Relaxed structures: PF3

In PF3 at 4 GPa, every P atom was replaced by As or Sb. Each began in the structure of PF3, and the atoms and the lattice relaxed at 4 GPa within its symmetry.

PF3 (P63mc), at 4 GPa, relaxed in HSE06+D3 (VASP):
{"group": "P6_3mc", "cell": {"a": 5.319, "c": 4.465}, "sites": [["F", "6c", 0.1867, 0.3735, 0.1445], ["P", "2b", "1/3", "2/3", 0.9632]]}

PF3 (started in P63mc), at 4 GPa, relaxed in rev-vdW-DF2 (Quantum ESPRESSO):
{"group": "P6_3", "cell": {"a": 5.299, "c": 4.428}, "sites": [["F", "6c", 0.1834, 0.3672, 0.1465], ["P", "2b", "1/3", "2/3", 0.9571]]}

PF3 (P63mc), at 4 GPa, relaxed in r2SCAN+D3(BJ) (VASP):
{"group": "P6_3mc", "cell": {"a": 5.279, "c": 4.29}, "sites": [["F", "6c", 0.1852, 0.3703, 0.1468], ["P", "2b", "1/3", "2/3", 0.9563]]}

PF3 (P63mc), at 4 GPa, relaxed in LDA (GPAW):
{"group": "P6_3mc", "cell": {"a": 5.129, "c": 4.271}, "sites": [["F", "6c", 0.1806, 0.3612, 0.1485], ["P", "2b", "1/3", "2/3", 0.9512]]}

AsF3 (P63), at 4 GPa, relaxed in HSE06+D3 (VASP):
{"group": "P6_3", "cell": {"a": 5.592, "c": 4.123}, "sites": [["As", "2b", "1/3", "2/3", 0.9164], ["F", "6c", 0.1126, 0.3831, 0.1601]]}

AsF3 (P63), at 4 GPa, relaxed in rev-vdW-DF2 (Quantum ESPRESSO):
{"group": "P6_3", "cell": {"a": 5.596, "c": 3.973}, "sites": [["As", "2b", "1/3", "2/3", 0.897], ["F", "6c", 0.1021, 0.3798, 0.1665]]}

AsF3 (P63), at 4 GPa, relaxed in r2SCAN+D3(BJ) (VASP):
{"group": "P6_3", "cell": {"a": 5.561, "c": 3.948}, "sites": [["As", "2b", "1/3", "2/3", 0.9047], ["F", "6c", 0.115, 0.3806, 0.164]]}

AsF3 (P63), at 4 GPa, relaxed in LDA (GPAW) (doubtful: it relaxed to a cell whose proportions differ from the given one's by over 8%):
{"group": "P6_3", "cell": {"a": 5.502, "c": 3.742}, "sites": [["As", "2b", "1/3", "2/3", 0.884], ["F", "6c", 0.1017, 0.3821, 0.1709]]}

SbF3 (P63), at 4 GPa, relaxed in HSE06+D3 (VASP):
{"group": "P6_3", "cell": {"a": 5.815, "c": 3.998}, "sites": [["F", "6c", 0.0953, 0.3887, 0.1807], ["Sb", "2b", "1/3", "2/3", 0.8544]]}

SbF3 (P63), at 4 GPa, relaxed in rev-vdW-DF2 (Quantum ESPRESSO):
{"group": "P6_3", "cell": {"a": 5.792, "c": 3.935}, "sites": [["F", "6c", 0.0937, 0.384, 0.1872], ["Sb", "2b", "1/3", "2/3", 0.8351]]}

SbF3 (P63), at 4 GPa, relaxed in r2SCAN+D3(BJ) (VASP):
{"group": "P6_3", "cell": {"a": 5.704, "c": 3.966}, "sites": [["F", "6c", 0.0989, 0.3821, 0.1829], ["Sb", "2b", "1/3", "2/3", 0.848]]}

SbF3 (P63), at 4 GPa, relaxed in LDA (GPAW):
{"group": "P6_3", "cell": {"a": 5.676, "c": 3.807}, "sites": [["F", "6c", 0.0956, 0.3848, 0.1888], ["Sb", "2b", "1/3", "2/3", 0.8303]]}
